Relaxed surfaces of WZr7Nb (R3)

Miller indices refer to the conventional cell with roughly a = 8.6 Å, c = 9.1 Å. A slab's termination, or an adsorbate's site, needn't be the most stable one. Unless it was free, the lattice is the bulk crystal's, which may come from another functional.

A (10-11) slab (3 Nb, 3 W and 21 Zr atoms), relaxed in r2SCAN with the first 11 atoms held:
27
Lattice="5.8272 0 0 -0.4305 5.8113 0 0 0 31.3716" pbc="T T F"
Zr 3.038 5.261 12.286
Zr -0.122 3.968 13.293
Nb 2.635 2.838 13.933
Zr 5.022 1.15 14.381
Zr 2.112 0.034 15.009
W 4.049 4.36 15.582
Zr 0.775 3.104 16.217
Zr 3.536 1.949 17.017
Zr 0.206 0.222 17.395
Zr 2.608 4.798 18.079
Zr 5.274 3.505 19.086
Zr 0.129 4.535 7.66
Nb 3.074 3.477 8.338
Zr 5.452 1.695 8.618
Zr 2.525 0.546 9.125
W 4.511 4.901 9.884
Zr 1.221 3.595 10.416
Zr 3.932 2.374 11.198
Zr 0.705 0.783 11.652
Nb 2.189 2.342 19.712
Zr 4.627 0.7 20.173
Zr 1.208 5.391 20.809
W 3.641 3.914 21.357
Zr 0.397 2.581 22.068
Zr 3.173 1.458 22.704
Zr 5.198 5.396 23.122
Zr 2.251 4.351 23.641

A (10-11) slab (6 Nb, 6 W and 42 Zr atoms), relaxed in r2SCAN with the first 26 atoms held:
54
Lattice="5.8272 0 0 0.861 11.6226 0 0 0 32.3783" pbc="T T F"
Zr 2.973 1.214 12.231
Zr 3.404 7.025 12.231
Zr 1.498 4.662 12.609
Zr 1.928 10.473 12.609
Zr 5.883 1.929 13.293
Zr 6.314 7.741 13.293
Zr 4.827 5.177 14.299
Zr 5.258 10.988 14.299
Nb 3.496 2.51 14.94
Nb 3.927 8.321 14.94
Zr 1.636 0.254 15.387
Zr 2.067 6.066 15.387
Zr 0.739 3.239 16.016
Zr 1.169 9.05 16.016
W 4.91 0.988 16.589
W 5.34 6.799 16.589
Zr 3.899 4.345 17.224
Zr 4.33 10.156 17.224
Zr 2.543 1.677 18.023
Zr 2.973 7.489 18.023
Zr 1.067 5.126 18.401
Zr 1.498 10.937 18.401
Zr 5.453 2.393 19.086
Zr 5.883 8.204 19.086
Zr 4.397 5.64 20.092
Zr 4.827 11.451 20.092
Zr 0.985 7.403 7.835
Zr 5.237 4.947 8.519
Zr 5.787 10.577 8.585
Nb 4.394 7.929 9.136
Nb 4.013 1.982 9.322
Zr 2.478 5.612 9.642
Zr 2.984 11.425 9.576
Zr 1.17 2.77 10.158
Zr 1.655 8.705 10.258
W 5.356 0.46 10.843
W 5.789 6.37 10.755
Zr 4.335 3.863 11.361
Zr 4.731 9.687 11.422
Nb 3.047 2.984 20.729
Nb 3.447 8.81 20.783
Zr 1.219 0.674 21.187
Zr 1.612 6.535 21.233
Zr 0.3 3.763 21.797
Zr 0.764 9.54 21.917
W 4.872 7.219 22.311
W 4.509 1.451 22.378
Zr 3.823 10.654 23.04
Zr 3.383 4.845 23.082
Zr 2.074 2.136 23.727
Zr 2.663 7.902 23.72
Zr 6.213 5.667 24.104
Zr 0.985 11.481 24.114
Zr 5.035 2.861 24.654

A (2-1-13) slab (5 Nb, 5 W and 35 Zr atoms), relaxed in r2SCAN with the first 9 atoms held:
45
Lattice="5.8272 0 0 -0.4305 13.4026 0 0 0 25.5678" pbc="T T F"
Zr 0.637 11.18 12.523
Zr 3.469 9.77 12.606
Zr 1.636 0.885 12.707
W 4.91 2.292 12.677
Zr 5.453 5.157 12.718
Zr 2.543 3.879 12.802
Zr 3.966 12.9 12.929
Nb 3.066 6.873 13.044
Zr 0.308 8.169 12.955
Zr 3.809 12.508 7.529
Zr 1.962 3.978 7.636
Zr 3.097 6.798 7.849
Zr 0.16 7.971 7.794
Zr 4.915 2.438 7.874
Zr 0.764 11.185 7.948
W 5.464 5.24 8.061
Nb 3.573 9.796 8.113
Zr 1.994 0.94 8.164
Zr 3.877 4.497 10.067
Zr 1.276 6.061 10.193
Zr 1.671 9.075 10.157
W 4.95 10.486 10.16
Zr -0.413 13.36 10.17
Zr 2.487 12.038 10.258
Zr 0.729 3.005 10.361
Zr 4.46 7.629 10.408
Nb 3.54 1.65 10.543
Zr 0.653 3.043 15.115
Zr 3.442 1.603 15.208
W 4.455 7.537 15.214
Zr 5.025 10.417 15.235
Zr 1.255 6.111 15.255
Zr 0.297 0.034 15.433
Zr 4.025 4.758 15.427
Zr 2.083 9.088 15.372
Nb 2.532 12.035 15.482
Nb 2.464 3.628 17.413
Zr 0.125 8.167 17.453
W 4.022 12.754 17.466
Zr 3.055 6.786 17.595
Zr 5.046 2.085 17.725
Zr 0.693 11.323 17.682
Zr 0.128 4.985 17.785
Zr 2.117 0.799 17.866
Zr 3.534 10.103 17.87

A (01-12) slab (3 Nb, 3 W and 21 Zr atoms), relaxed in r2SCAN with the first 9 atoms held:
27
Lattice="5.8272 0 0 0 8.5399 0 0 0 26.009" pbc="T T F"
Nb 3.066 4.27 11.442
Zr 0.308 5.535 11.738
Zr 3.469 7.168 11.875
Zr 0.637 0 12.211
Zr 3.966 1.525 13.104
Zr 1.206 2.916 13.301
W 4.479 4.27 13.686
Zr 2.112 5.75 14.272
Zr 5.022 6.996 14.567
Nb 3.571 8.459 7.733
Zr 3.797 2.615 7.811
Zr 0.736 1.213 7.874
Zr 1.553 4.121 8.841
Zr 4.461 5.74 9.092
Zr 1.624 7.14 9.34
W 4.93 0.005 9.838
Zr 2.45 1.449 10.301
Zr 5.398 2.778 10.566
Nb 2.521 8.493 15.305
Zr 5.735 1.307 15.633
Zr 3.052 2.89 15.825
Zr 0.155 4.252 16.156
Zr 3.534 5.903 17.025
Zr 0.664 7.144 17.242
W 4.062 0.065 17.419
Zr 1.699 1.325 18.012
Zr 4.619 2.563 18.277

A (10-10) slab (5 Nb, 5 W and 35 Zr atoms), relaxed in r2SCAN with the first 9 atoms held:
45
Lattice="8.5399 0 0 0 9.3176 0 0 0 25.135" pbc="T T F"
Zr 7.015 7.083 12.431
Zr 1.354 2.176 12.455
Zr 7.275 3.977 12.529
Zr 1.544 5.282 12.544
Zr 4.27 3.402 12.555
W 4.27 6.318 12.555
Nb 4.27 8.969 12.555
Zr 7.06 0.871 12.705
Zr 1.372 8.388 12.664
Zr 6.812 0.879 7.493
Zr 4.378 6.682 7.629
Zr 1.751 8.415 7.559
Zr 1.497 5.335 7.696
Zr 1.363 2.137 7.773
W 4.24 0.182 7.9
Nb 4.245 2.774 7.893
Zr 7.156 4.002 7.86
Zr 7.393 7.138 7.911
Zr 0.003 0.129 9.952
Zr 2.722 3.969 9.99
Zr 5.628 8.363 10.03
Zr 5.82 2.142 10.103
W 0.019 3.141 10.053
Zr 5.602 5.247 10.122
Nb 0.012 5.872 10.087
Zr 2.933 0.936 10.156
Zr 2.811 7.136 10.177
Zr 2.755 0.896 14.913
Zr 5.631 5.234 14.939
W 8.531 0.059 15.032
Zr 2.972 7.114 15.045
Zr 5.805 8.366 15.02
Zr 5.657 2.143 15.107
Nb 0.001 2.787 15.145
Zr 2.758 4.002 15.087
Zr 8.504 6.362 15.143
W 4.246 3.181 17.206
Zr 7.257 0.863 17.324
Nb 4.197 5.799 17.317
Zr 1.311 8.371 17.269
Zr 4.271 0.211 17.394
Zr 6.95 3.974 17.388
Zr 1.638 2.161 17.45
Zr 1.491 5.239 17.547
Zr 6.816 7.015 17.519

A (0001) slab (4 Nb, 4 W and 28 Zr atoms), relaxed in r2SCAN with the first 18 atoms held:
36
Lattice="8.5399 0 0 4.2699 7.3958 0 0 0 26.1182" pbc="T T F"
Zr 7.06 2.615 10.606
Zr 11.285 4.806 10.606
Zr 7.275 7.37 10.606
Zr 0 0 11.181
W 8.54 4.931 11.371
Nb 4.27 2.465 11.825
Zr 9.912 2.575 12.406
Zr 5.814 4.92 12.406
Zr 9.894 7.296 12.406
Zr 2.79 0.15 13.712
Zr 7.015 2.341 13.712
Zr 3.005 4.905 13.712
Zr 8.54 4.931 14.287
W 4.27 2.465 14.477
Nb 0 0 14.931
Zr 5.642 0.11 15.512
Zr 1.544 2.455 15.512
Zr 5.624 4.831 15.512
Zr 7.277 2.357 7.55
Zr 11.4 5.124 7.55
Zr 6.943 7.31 7.55
W 0 0 8.452
Nb 8.54 4.931 8.818
Zr 4.27 2.465 8.871
Zr 9.879 2.345 9.183
Zr 5.631 5.064 9.183
Zr 10.11 7.383 9.183
Zr 7.209 2.394 16.936
Zr 11.402 5.046 16.936
Zr 7.009 7.352 16.936
Nb 8.54 4.931 17.197
Zr 4.27 2.465 17.287
W 0 0 17.508
Zr 9.808 2.402 18.533
Zr 5.716 5.096 18.533
Zr 10.096 7.293 18.533

A (12-32) slab (5 Nb, 5 W and 35 Zr atoms), relaxed in r2SCAN with the first 15 atoms held:
45
Lattice="7.9307 0 0 -0.6326 10.3192 0 0 0 26.603" pbc="T T F"
Zr 0.501 2.691 11.413
Zr 3.435 1.034 11.571
W 5.95 9.719 11.912
Zr 1.462 8.135 12.294
Zr 4.26 6.646 12.545
Nb -0.092 5.259 12.945
Zr 5.923 1.921 13.218
Zr 2.825 3.675 13.245
Zr 0.936 0.417 13.412
Zr 3.834 9.477 13.81
Zr 6.767 7.819 13.968
W 1.985 6.185 14.309
Zr 5.428 4.601 14.691
Zr 0.295 3.112 14.942
Nb 3.873 1.726 15.342
Zr 2.092 4.67 7.668
Zr 4.906 3.299 7.919
Zr 3.504 0.389 8.435
Nb 0.61 1.995 8.397
Zr 6.012 9.129 8.576
Zr 1.348 7.604 8.849
Zr 4.414 6.256 8.961
Zr 7.409 4.652 9.096
W 2.734 2.912 9.602
Zr 6.038 1.404 9.933
Zr 0.326 10.177 10.225
Nb 3.814 8.814 10.437
Zr 1.999 5.492 10.795
Zr 6.837 7.202 10.792
Zr 5.087 4.118 11.038
Zr 6.69 0.144 15.602
Zr 1.399 8.68 15.624
Zr 4.314 7.138 15.865
Zr -0.17 5.876 16.158
Zr 2.777 4.296 16.439
W 5.984 2.679 16.778
Zr 1.445 1.132 16.877
Zr 3.635 9.76 17.441
Nb 7.105 8.53 17.504
Zr 5.294 5.186 17.949
Zr 1.996 6.909 18.053
Zr 0.256 3.695 18.182
Zr 3.827 2.234 18.425
W 1.182 9.462 18.555
Zr 6.914 0.791 18.668

A (11-23) slab (5 Nb, 5 W and 35 Zr atoms), relaxed in r2SCAN with the first 18 atoms held:
45
Lattice="5.8272 0 0 0.4305 13.4026 0 0 0 27.1914" pbc="T T F"
Zr 5.453 0.054 11.289
Zr 3.899 9.172 11.278
Zr 1.636 4.689 11.39
Zr 1.067 10.385 12.002
W 4.91 5.87 12.156
Nb 3.066 1.289 12.523
Zr 0.308 2.411 13.178
Zr 2.543 7.112 13.152
Zr 4.397 11.579 13.305
Zr 3.469 3.932 13.79
Zr 5.453 8.216 13.8
Zr 1.636 12.851 13.902
Zr 0.637 5.144 14.514
W 4.479 0.629 14.668
Nb 3.066 9.451 15.035
Zr 2.112 1.871 15.664
Zr 6.135 10.573 15.69
Zr 3.966 6.339 15.816
Nb 3.965 11.741 7.755
Zr 1.159 12.809 8.145
Zr 4.9 8.727 8.325
Zr 2.913 4.254 8.371
Zr 3.939 1.002 8.732
Zr 5.831 5.225 8.889
Zr 2.131 9.912 8.87
Zr 1.11 2.229 9.539
W 5.352 11.094 9.728
Nb 3.551 6.543 9.989
Zr 0.694 7.649 10.629
Zr 2.907 12.428 10.596
Zr 4.35 3.356 10.818
Zr 5.04 3.035 16.38
Zr 3.498 12.092 16.363
Zr 1.214 7.555 16.486
Zr 0.594 13.35 17.002
W 4.453 8.778 17.206
Nb 2.457 4.294 17.263
Zr 2.116 9.967 18.155
Zr 3.551 1.155 18.344
Zr 5.618 5.416 18.302
Zr 5.1 11.108 18.673
Zr 2.855 6.766 18.84
Zr 0.716 2.515 18.939
W 3.879 3.589 19.18
Zr 5.863 8.18 19.418

A (22-43) slab (6 Nb, 6 W and 42 Zr atoms), relaxed in r2SCAN with the first 27 atoms held:
54
Lattice="7.9307 0 0 3.3327 14.0587 0 0 0 25.5261" pbc="T T F"
Zr 8.866 13.275 10.812
Zr 2.59 0.732 10.877
W 2.617 8.637 10.919
Zr 7.4 10.306 10.862
Zr 8.858 5.502 11.019
Zr 6.06 7.012 11.026
Zr 4.467 11.966 10.989
Zr 7.422 2.455 11.203
Nb 4.506 4.067 11.177
Zr 3.435 6.415 12.622
Zr 4.901 9.384 12.571
Zr 9.888 10.9 12.636
W 6.583 4.747 12.679
Zr 8.432 8.076 12.748
Zr 4.893 1.611 12.778
Zr 2.095 3.121 12.785
Nb 0.54 0.177 12.936
Zr 6.79 12.623 12.962
Zr 8.866 5.494 14.33
W 2.617 0.856 14.438
Zr 7.4 2.525 14.381
Zr 5.923 7.009 14.396
Zr 4.467 4.185 14.507
Zr 4.26 11.779 14.538
Zr 9.393 13.289 14.544
Zr 2.825 8.732 14.721
Nb 7.838 10.345 14.695
Zr 2.615 0.591 7.641
Zr 8.796 13.221 7.595
Zr 7.365 10.376 7.746
Nb 4.582 11.919 7.842
Zr 7.908 0.112 9.131
Zr 5.001 1.788 9.21
Zr 4.91 9.375 9.248
Zr 10.056 10.931 9.205
W 6.635 12.535 9.237
Zr 6.595 4.685 9.279
Zr 1.967 3.172 9.383
Zr 3.464 6.332 9.449
Nb 8.485 8.036 9.539
Zr 4.834 1.52 16.047
Zr 1.979 3.191 16.027
Zr 5.458 9.489 16.147
Zr 0.518 0.274 16.22
W 9.96 10.99 16.233
Zr 6.733 12.641 16.219
Nb 3.796 6.513 16.306
Zr 8.261 7.712 16.357
Zr 6.626 4.817 16.494
W 5.839 7.227 17.459
Zr 7.848 10.246 17.829
Zr 4.169 11.708 17.818
Zr 9.313 13.158 17.754
Zr 2.979 8.811 17.863
